Relaxed structures from a DFT study of these cases:
- pseudomorphic Rh on bare θ-TaN(0001), ending in Ta
- Rh (Fm-3m)

They can include metastable forms and reference structures, such as a clean host or a free molecule. Learned potentials proposed many of the starting structures, and made any amorphous part.

Whole layers (N3RhTa4, net moment 0.3 μB), relaxed in r2SCAN+rVV10 with the first 3 atoms held:
8
Lattice="2.5375 -1.465 0 0 2.93 0 0 0 30.6" pbc="T T F"
Ta 0 0 2
N 0.846 1.465 3.44
Ta 0 0 4.88
N 0.846 1.465 6.321
Ta 0.001 0 7.768
N 0.847 1.465 9.181
Ta 0.001 0 10.662
Rh 1.692 0 12.701

Whole layers (N3RhTa4, net moment 0.3 μB), relaxed in r2SCAN+rVV10 with the first 3 atoms held:
8
Lattice="2.5375 -1.465 0 0 2.93 0 0 0 30.6" pbc="T T F"
Ta 0 0 2
N 0.846 1.465 3.44
Ta 0 0 4.88
N 0.846 1.465 6.315
Ta 0 0 7.766
N 0.846 1.465 9.171
Ta 0 0 10.682
Rh 0 0 12.985

Whole layers (N3RhTa4, net moment 0.3 μB), relaxed in r2SCAN+rVV10 with the first 3 atoms held:
8
Lattice="2.5375 -1.465 0 0 2.93 0 0 0 30.6" pbc="T T F"
Ta 0 0 2
N 0.846 1.465 3.44
Ta 0 0 4.88
N 0.846 1.465 6.315
Ta 2.537 -1.464 7.767
N 0.845 1.466 9.176
Ta 2.536 -1.463 10.661
Rh 0.844 1.468 12.685

Whole layers (N3RhTa4), relaxed in PBEsol with the first 3 atoms held:
8
Lattice="2.5375 -1.465 0 0 2.93 0 0 0 30.6" pbc="T T F"
Ta 0 0 2
N 0.846 1.465 3.44
Ta 0 0 4.88
N 0.846 1.465 6.309
Ta 0 0 7.756
N 0.846 1.465 9.157
Ta 0 0 10.638
Rh 0.846 1.465 12.649

Whole layers (N3RhTa4), relaxed in rev-vdW-DF2 with the first 3 atoms held:
8
Lattice="2.5375 -1.465 0 0 2.93 0 0 0 30.6" pbc="T T F"
Ta 0 0 2
N 0.846 1.465 3.44
Ta 0 0 4.88
N 0.846 1.465 6.321
Ta 0 0 7.78
N 0.846 1.465 9.194
Ta 0 0 10.687
Rh 0.846 1.465 12.724

Whole layers (N3RhTa4), relaxed in RPBE with the first 3 atoms held:
8
Lattice="2.5375 -1.465 0 0 2.93 0 0 0 30.6" pbc="T T F"
Ta 0 0 2
N 0.846 1.465 3.44
Ta 0 0 4.88
N 0.846 1.465 6.337
Ta 0 0 7.812
N 0.846 1.465 9.243
Ta 0 0 10.75
Rh 0.846 1.465 12.824

Whole layers (N3Rh2Ta4, net moment 2.3 μB), relaxed in r2SCAN+rVV10 with the first 3 atoms held:
9
Lattice="2.5375 -1.465 0 0 2.93 0 0 0 30.6" pbc="T T F"
Ta 0 0 2
N 0.846 1.465 3.44
Ta 0 0 4.88
N 0.846 1.465 6.316
Ta 0 0 7.768
N 0.846 1.465 9.176
Ta 0 0 10.655
Rh 0.846 1.465 12.784
Rh 1.692 0 14.886

Whole layers (N3Rh2Ta4, net moment 1.5 μB), relaxed in r2SCAN+rVV10 with the first 3 atoms held:
9
Lattice="2.5375 -1.465 0 0 2.93 0 0 0 30.6" pbc="T T F"
Ta 0 0 2
N 0.846 1.465 3.44
Ta 0 0 4.88
N 0.846 1.465 6.325
Ta 0 0.001 7.768
N 0.846 1.466 9.184
Ta 2.537 -1.464 10.655
Rh 1.691 0.002 12.79
Rh 2.537 -1.462 14.836

Whole layers (N3Rh2Ta4, net moment 2.2 μB), relaxed in r2SCAN+rVV10 with the first 3 atoms held:
9
Lattice="2.5375 -1.465 0 0 2.93 0 0 0 30.6" pbc="T T F"
Ta 0 0 2
N 0.846 1.465 3.44
Ta 0 0 4.88
N 0.846 1.465 6.32
Ta 0 0 7.767
N 0.846 1.465 9.178
Ta 0 0 10.671
Rh 0 0 13.074
Rh 0.846 1.465 15.119

Whole layers (N3Rh2Ta4, net moment 2.2 μB), relaxed in r2SCAN+rVV10 with the first 3 atoms held:
9
Lattice="2.5375 -1.465 0 0 2.93 0 0 0 30.6" pbc="T T F"
Ta 0 0 2
N 0.846 1.465 3.44
Ta 0 0 4.88
N 0.846 1.465 6.315
Ta 2.537 -1.464 7.768
N 0.845 1.467 9.173
Ta 2.536 -1.463 10.656
Rh 0.845 1.466 12.753
Rh 0 2.929 14.812

Whole layers (N3Rh2Ta4, net moment 1.3 μB), relaxed in PBEsol with the first 3 atoms held:
9
Lattice="2.5375 -1.465 0 0 2.93 0 0 0 30.6" pbc="T T F"
Ta 0 0 2
N 0.846 1.465 3.44
Ta 0 0 4.88
N 0.846 1.465 6.309
Ta 0 0 7.757
N 0.846 1.465 9.155
Ta 0 0 10.632
Rh 0.846 1.465 12.718
Rh 0 0 14.763

Whole layers (N3Rh2Ta4, net moment 1.3 μB), relaxed in rev-vdW-DF2 with the first 3 atoms held:
9
Lattice="2.5375 -1.465 0 0 2.93 0 0 0 30.6" pbc="T T F"
Ta 0 0 2
N 0.846 1.465 3.44
Ta 0 0 4.88
N 0.846 1.465 6.321
Ta 0 0 7.781
N 0.846 1.465 9.192
Ta 0 0 10.682
Rh 0.846 1.465 12.788
Rh 0 0 14.876

Whole layers (N3Rh2Ta4, net moment 1.4 μB), relaxed in RPBE with the first 3 atoms held:
9
Lattice="2.5375 -1.465 0 0 2.93 0 0 0 30.6" pbc="T T F"
Ta 0 0 2
N 0.846 1.465 3.44
Ta 0 0 4.88
N 0.846 1.465 6.337
Ta 0 0 7.812
N 0.846 1.465 9.24
Ta 0 0 10.744
Rh 0.846 1.465 12.888
Rh 0 0 15.025

Whole layers (N3Rh3Ta4, net moment 3.5 μB), relaxed in r2SCAN+rVV10 with the first 3 atoms held:
10
Lattice="2.5375 -1.465 0 0 2.93 0 0 0 30.6" pbc="T T F"
Ta 0 0 2
N 0.846 1.465 3.44
Ta 0 0 4.88
N 0.846 1.465 6.315
Ta 0 0.001 7.767
N 0.846 1.466 9.172
Ta 0 0.002 10.654
Rh 0.846 1.467 12.725
Rh 0 0.002 14.917
Rh 1.692 0.002 16.928

Whole layers (N3Rh3Ta4, net moment 3.4 μB), relaxed in r2SCAN+rVV10 with the first 3 atoms held:
10
Lattice="2.5375 -1.465 0 0 2.93 0 0 0 30.6" pbc="T T F"
Ta 0 0 2
N 0.846 1.465 3.44
Ta 0 0 4.88
N 0.846 1.465 6.316
Ta 0 0 7.768
N 0.846 1.465 9.176
Ta 0 0 10.654
Rh 0.846 1.465 12.753
Rh 0 0 14.89
Rh 0.846 1.465 16.883

Whole layers (N3Rh3Ta4, net moment 3.5 μB), relaxed in r2SCAN+rVV10 with the first 3 atoms held:
10
Lattice="2.5375 -1.465 0 0 2.93 0 0 0 30.6" pbc="T T F"
Ta 0 0 2
N 0.846 1.465 3.44
Ta 0 0 4.88
N 0.846 1.464 6.316
Ta 0.001 2.929 7.768
N 0.847 1.463 9.177
Ta 0.002 2.928 10.655
Rh 0.849 1.46 12.763
Rh 1.696 -0.008 14.939
Rh 0.851 1.457 16.93

Whole layers (N3Rh3Ta4, net moment 2.7 μB), relaxed in r2SCAN+rVV10 with the first 3 atoms held:
10
Lattice="2.5375 -1.465 0 0 2.93 0 0 0 30.6" pbc="T T F"
Ta 0 0 2
N 0.846 1.465 3.44
Ta 0 0 4.88
N 0.846 1.465 6.324
Ta 0 0 7.768
N 0.846 1.465 9.181
Ta 2.537 1.465 10.658
Rh 1.691 -0.001 12.745
Rh 2.537 1.463 14.939
Rh 0.846 1.463 16.944

Whole layers (N3Rh3Ta4, net moment 3.6 μB), relaxed in r2SCAN+rVV10 with the first 3 atoms held:
10
Lattice="2.5375 -1.465 0 0 2.93 0 0 0 30.6" pbc="T T F"
Ta 0 0 2
N 0.846 1.465 3.44
Ta 0 0 4.88
N 0.846 1.465 6.315
Ta 0 0 7.767
N 0.846 1.465 9.175
Ta 0.001 0 10.656
Rh 0.847 1.465 12.739
Rh 1.694 0 14.972
Rh 0.003 0 16.977

Whole layers (N3Rh3Ta4, net moment 3.1 μB), relaxed in r2SCAN+rVV10 with the first 3 atoms held:
10
Lattice="2.5375 -1.465 0 0 2.93 0 0 0 30.6" pbc="T T F"
Ta 0 0 2
N 0.846 1.465 3.44
Ta 0 0 4.88
N 0.846 1.465 6.324
Ta 0.001 0 7.768
N 0.847 1.465 9.183
Ta 0.001 0 10.655
Rh 1.695 0 12.774
Rh 0.004 0 14.894
Rh 1.696 0 16.88

Whole layers (N3Rh3Ta4, net moment 2.5 μB), relaxed in r2SCAN+rVV10 with the first 3 atoms held:
10
Lattice="2.5375 -1.465 0 0 2.93 0 0 0 30.6" pbc="T T F"
Ta 0 0 2
N 0.846 1.465 3.44
Ta 0 0 4.88
N 0.846 1.465 6.324
Ta 0 0 7.768
N 0.846 1.465 9.183
Ta 0 0 10.655
Rh 1.691 0.001 12.774
Rh 2.537 -1.464 14.894
Rh 1.691 0.001 16.88

Whole layers (N3Rh3Ta4, net moment 0.8 μB), relaxed in PBEsol with the first 3 atoms held:
10
Lattice="2.5375 -1.465 0 0 2.93 0 0 0 30.6" pbc="T T F"
Ta 0 0 2
N 0.846 1.465 3.44
Ta 0 0 4.88
N 0.846 1.465 6.311
Ta 0 0 7.756
N 0.846 1.465 9.16
Ta 0 0 10.629
Rh 0.846 1.465 12.726
Rh 0 0 14.81
Rh 0.846 1.465 16.766

Whole layers (N3Rh3Ta4, net moment 0.8 μB), relaxed in rev-vdW-DF2 with the first 3 atoms held:
10
Lattice="2.5375 -1.465 0 0 2.93 0 0 0 30.6" pbc="T T F"
Ta 0 0 2
N 0.846 1.465 3.44
Ta 0 0 4.88
N 0.846 1.465 6.323
Ta 0 0 7.781
N 0.846 1.465 9.197
Ta 0 0 10.679
Rh 0.846 1.465 12.796
Rh 0 0 14.919
Rh 0.846 1.465 16.912

Whole layers (N3Rh3Ta4, net moment 1.3 μB), relaxed in RPBE with the first 3 atoms held:
10
Lattice="2.5375 -1.465 0 0 2.93 0 0 0 30.6" pbc="T T F"
Ta 0 0 2
N 0.846 1.465 3.44
Ta 0 0 4.88
N 0.846 1.465 6.339
Ta 0 0 7.812
N 0.846 1.466 9.245
Ta 0 0.001 10.742
Rh 0.846 1.466 12.898
Rh 0 0.001 15.08
Rh 0.846 1.466 17.12
